Relaxed structures: C2/m In2Ge2O7(010) on R-3 MgTiO3(0001)

2 cells of In2Ge2O7(010) on 3 of MgTiO3(0001), with [001] along [1-210]; the film is strained by +3.0% and −0.6% in the plane and −1.6% along its normal. The learned potential PET-MAD placed the film on the substrate, for up to three pairs of terminations. DFT then relaxed up to 6 Å on each side of the interface, with the rest of the substrate held and the rest of the film rigid, and the same atoms of each slab alone.

The interface (20 Ge, 20 In, 24 Mg, 142 O and 24 Ti atoms), relaxed in r2SCAN+rVV10:
230
Lattice="5.0446 0 0 -2.5223 13.1062 0 0 0 53.76" pbc="T T F"
Mg 2.52 4.367 7.384
Mg -0.003 8.736 7.384
Mg 2.519 13.105 7.384
O 1.862 0.048 7.713
O 4.069 1.589 7.712
O 1.63 2.729 7.715
O -0.661 4.417 7.713
O 1.547 5.957 7.712
O -0.892 7.098 7.715
O 1.862 8.786 7.713
O -0.976 10.326 7.712
O 1.63 11.467 7.715
Ti -0.003 2.912 8.537
Ti 2.519 7.28 8.537
Ti -0.003 11.649 8.537
Ti 2.519 1.456 9.046
Ti -0.003 5.825 9.046
Ti 2.519 10.193 9.046
O 0.848 1.591 9.911
O 3.476 2.838 9.91
O 0.72 4.308 9.91
O 3.37 5.959 9.911
O 0.954 7.207 9.91
O 3.242 8.677 9.91
O 0.847 10.328 9.911
O -1.569 11.576 9.91
O 0.72 13.045 9.91
Mg 0 0.001 10.862
Mg 2.522 4.369 10.862
Mg 0 8.738 10.862
Mg 0 2.913 11.403
Mg 2.522 7.282 11.403
Mg 0 11.651 11.403
O 1.538 0.084 12.327
O 4.203 1.29 12.327
O 1.826 2.995 12.327
O 4.061 4.453 12.327
O 1.681 5.659 12.327
O -0.697 7.363 12.327
O 1.538 8.821 12.327
O -0.842 10.028 12.327
O 1.826 11.732 12.327
Ti 2.522 1.456 13.129
Ti 0 5.825 13.129
Ti 2.522 10.194 13.129
Ti 0 0 13.743
Ti 2.522 4.369 13.743
Ti 0 8.738 13.743
O 3.364 0.166 14.545
O 0.984 1.372 14.545
O 3.219 2.83 14.545
O 0.842 4.535 14.545
O 3.506 5.741 14.545
O 0.697 7.199 14.545
O -1.68 8.903 14.545
O 0.984 10.11 14.545
O -1.826 11.568 14.545
Mg 0 2.913 15.441
Mg 2.522 7.281 15.441
Mg 0 11.65 15.441
Mg 2.522 1.456 16.033
Mg 0 5.825 16.033
Mg 2.522 10.194 16.033
O 4.348 1.538 16.929
O 1.538 2.996 16.929
O 4.203 4.203 16.929
O 1.826 5.907 16.929
O -0.984 7.365 16.929
O 1.681 8.572 16.929
O -0.697 10.276 16.929
O 1.538 11.734 16.929
O -0.842 12.94 16.929
Ti 0 0 17.731
Ti 2.522 4.369 17.731
Ti 0 8.738 17.731
Ti 0 2.913 18.345
Ti 2.522 7.281 18.345
Ti 0 11.65 18.345
O 0.697 1.374 19.147
O 3.364 3.078 19.147
O 0.984 4.285 19.147
O 3.219 5.743 19.147
O 0.842 7.447 19.147
O -1.538 8.654 19.147
O 0.697 10.112 19.147
O -1.681 11.816 19.147
O 0.984 13.022 19.147
Mg 2.514 1.455 20.024
Mg 2.526 10.205 20.022
Mg -0.006 5.814 20.085
Mg -0.001 0.036 20.622
Mg 0.01 8.71 20.611
Mg 2.511 4.358 20.676
O 1.826 0.082 21.523
O 1.579 2.737 21.521
O 1.841 8.806 21.53
O -0.913 10.255 21.522
O 1.696 11.538 21.531
O 4.063 1.514 21.616
O -0.696 4.485 21.587
O 1.565 5.922 21.583
O -0.857 7.132 21.6
Ti 2.509 7.279 22.414
Ti -0.034 11.669 22.379
Ti -0.051 2.998 22.535
Ti 2.5 1.571 22.827
Ti 2.524 10.209 22.858
Ti 0.02 5.841 23.022
O 3.365 2.978 23.579
O -1.513 11.508 23.608
O 0.746 4.327 23.747
O 0.944 7.272 23.731
O 0.961 10.546 23.72
O 3.144 8.671 23.804
O 0.829 1.575 23.869
O 3.001 0.136 23.957
O 3.445 6.044 23.965
Mg 2.349 12.934 24.148
Mg 0.026 8.959 24.171
Mg 2.489 4.327 24.835
In 1.846 1.026 25.819
In 3.07 7.419 25.752
O -0.486 8.983 25.991
O -2.174 12.613 25.965
O 2.98 2.768 26.113
O 1.816 5.761 26.083
O -0.132 4.252 27.195
O 1.146 10.832 27.277
Ge 4.147 2.72 27.438
Ge 0.699 5.745 27.433
O -0.681 6.837 27.442
O 1.887 8.185 27.407
Ge 0.47 9.243 27.425
Ge 1.924 12.371 27.412
O 3.061 0.368 27.457
O 0.51 1.659 27.468
O 3.25 2.669 28.948
O 1.628 5.827 28.922
O -0.52 9.217 28.877
O -2.121 12.367 28.856
In 1.783 0.988 29.128
In 3.101 7.517 29.097
In 2.443 4.256 30.086
In -1.335 10.797 30.064
O 1.029 2.571 30.309
O 3.851 5.942 30.306
O 2.306 9.106 30.3
O 0.059 12.5 30.305
O 4.334 0.976 31.752
Ge 0.033 2.538 31.752
O 3.712 3.654 31.751
O 1.174 4.851 31.752
Ge -0.192 5.967 31.752
O 0.551 7.529 31.752
Ge 1.294 9.091 31.752
O -0.072 10.207 31.751
O 2.435 11.405 31.752
Ge 1.069 12.52 31.752
O 1.036 2.56 33.202
O 3.851 5.945 33.203
O 2.297 9.114 33.202
O 0.067 12.498 33.203
In 2.443 4.253 33.44
In -1.34 10.806 33.44
In 1.812 0.976 34.397
In 3.073 7.529 34.397
O 3.219 2.668 34.635
O 1.665 5.837 34.634
O -0.564 9.221 34.635
O -2.118 12.39 34.634
O 3.081 0.377 36.084
O 0.543 1.575 36.086
Ge 4.222 2.69 36.085
O -0.08 4.253 36.085
Ge 0.664 5.815 36.085
O -0.702 6.93 36.084
O 1.804 8.128 36.086
Ge 0.438 9.243 36.085
O 1.181 10.806 36.085
Ge 1.925 12.368 36.085
O 3.22 2.669 37.536
O 1.666 5.837 37.536
O -0.564 9.222 37.536
O -2.117 12.39 37.536
In 1.812 0.976 37.774
In 3.074 7.529 37.774
In 2.442 4.253 38.73
In -1.341 10.806 38.73
O 1.035 2.56 38.968
O 3.85 5.944 38.968
O 2.296 9.113 38.968
O 0.066 12.498 38.968
O 4.334 0.976 40.419
Ge 0.033 2.538 40.419
O 3.712 3.654 40.418
O 1.174 4.851 40.419
Ge -0.192 5.967 40.418
O 0.551 7.529 40.419
Ge 1.294 9.091 40.419
O -0.072 10.207 40.418
O 2.435 11.405 40.419
Ge 1.069 12.52 40.418
O 1.067 2.558 41.841
O 3.817 5.947 41.839
O 2.328 9.111 41.841
O 0.033 12.5 41.839
In 2.442 4.251 42.124
In -1.341 10.805 42.124
In 1.811 0.975 43.02
In 3.073 7.528 43.02
O 3.187 2.753 43.427
O 1.7 5.749 43.429
O -0.596 9.306 43.427
O -2.084 12.302 43.429
O 3.082 0.241 44.617
O 0.54 1.708 44.617
O -0.701 6.794 44.617
O 1.802 8.261 44.617
Ge 4.172 2.741 44.898
Ge 0.713 5.762 44.9
Ge 0.388 9.294 44.898
Ge 1.974 12.315 44.9
O -0.081 4.253 45.254
O 1.18 10.806 45.254
In 1.811 0.973 46.142
In 3.072 7.526 46.142
O 3.254 2.374 46.362
O 1.628 6.129 46.366
O -0.53 8.927 46.362
O -2.156 12.682 46.366

The strained slab of C2/m In2Ge2O7(010) alone (20 Ge, 20 In and 70 O atoms), relaxed in r2SCAN+rVV10:
110
Lattice="5.0446 0 0 -2.5223 13.1062 0 0 0 33.6" pbc="T T F"
O 3.251 2.376 6.528
O 1.619 6.13 6.528
O -0.533 8.929 6.528
O -2.164 12.684 6.529
In 1.804 0.977 6.742
In 3.065 7.529 6.742
O -0.089 4.254 7.616
O 1.172 10.807 7.616
Ge 4.169 2.745 7.989
Ge 0.7 5.762 7.989
Ge 0.386 9.298 7.989
Ge 1.961 12.315 7.989
O 3.063 0.236 8.272
O 0.546 1.719 8.271
O -0.72 6.789 8.271
O 1.807 8.272 8.271
O 3.194 2.759 9.465
O 1.675 5.749 9.465
O -0.59 9.312 9.465
O -2.108 12.302 9.465
In 1.804 0.978 9.869
In 3.065 7.531 9.869
In 2.435 4.254 10.758
In -1.349 10.807 10.758
O 1.061 2.559 11.046
O 3.808 5.949 11.046
O 2.322 9.112 11.046
O 0.025 12.502 11.046
O 4.326 0.977 12.466
Ge 0.025 2.539 12.466
O 3.704 3.655 12.465
O 1.166 4.853 12.466
Ge -0.2 5.968 12.466
O 0.543 7.531 12.466
Ge 1.286 9.093 12.466
O -0.079 10.208 12.465
O 2.427 11.406 12.466
Ge 1.061 12.521 12.466
O 1.028 2.562 13.916
O 3.843 5.947 13.917
O 2.289 9.115 13.916
O 0.059 12.5 13.917
In 2.435 4.254 14.154
In -1.348 10.807 14.154
In 1.804 0.978 15.11
In 3.065 7.531 15.11
O 3.212 2.669 15.348
O 1.658 5.838 15.348
O -0.572 9.223 15.348
O -2.126 12.391 15.348
O 3.074 0.379 16.798
O 0.535 1.576 16.799
Ge 4.214 2.692 16.799
O -0.088 4.254 16.799
Ge 0.656 5.816 16.799
O -0.71 6.932 16.798
O 1.796 8.13 16.799
Ge 0.431 9.245 16.799
O 1.173 10.807 16.799
Ge 1.917 12.369 16.799
O 3.212 2.67 18.25
O 1.659 5.838 18.25
O -0.571 9.223 18.25
O -2.125 12.392 18.25
In 1.805 0.978 18.487
In 3.066 7.531 18.487
In 2.435 4.254 19.444
In -1.349 10.807 19.444
O 1.027 2.562 19.681
O 3.842 5.946 19.682
O 2.288 9.115 19.681
O 0.059 12.499 19.682
O 4.326 0.977 21.132
Ge 0.025 2.539 21.133
O 3.704 3.655 21.132
O 1.166 4.853 21.133
Ge -0.2 5.968 21.132
O 0.543 7.531 21.132
Ge 1.286 9.093 21.133
O -0.079 10.208 21.132
O 2.427 11.406 21.133
Ge 1.061 12.521 21.132
O 1.059 2.559 22.555
O 3.809 5.948 22.553
O 2.32 9.112 22.555
O 0.025 12.501 22.553
In 2.435 4.253 22.838
In -1.349 10.806 22.838
In 1.804 0.976 23.733
In 3.065 7.529 23.733
O 3.179 2.755 24.141
O 1.692 5.751 24.143
O -0.604 9.308 24.141
O -2.091 12.304 24.143
O 3.074 0.243 25.331
O 0.533 1.709 25.331
O -0.709 6.796 25.331
O 1.794 8.262 25.331
Ge 4.164 2.742 25.612
Ge 0.705 5.764 25.613
Ge 0.381 9.295 25.612
Ge 1.966 12.317 25.613
O -0.089 4.254 25.968
O 1.172 10.807 25.968
In 1.804 0.975 26.856
In 3.065 7.528 26.856
O 3.246 2.375 27.076
O 1.62 6.131 27.08
O -0.537 8.928 27.076
O -2.164 12.684 27.08
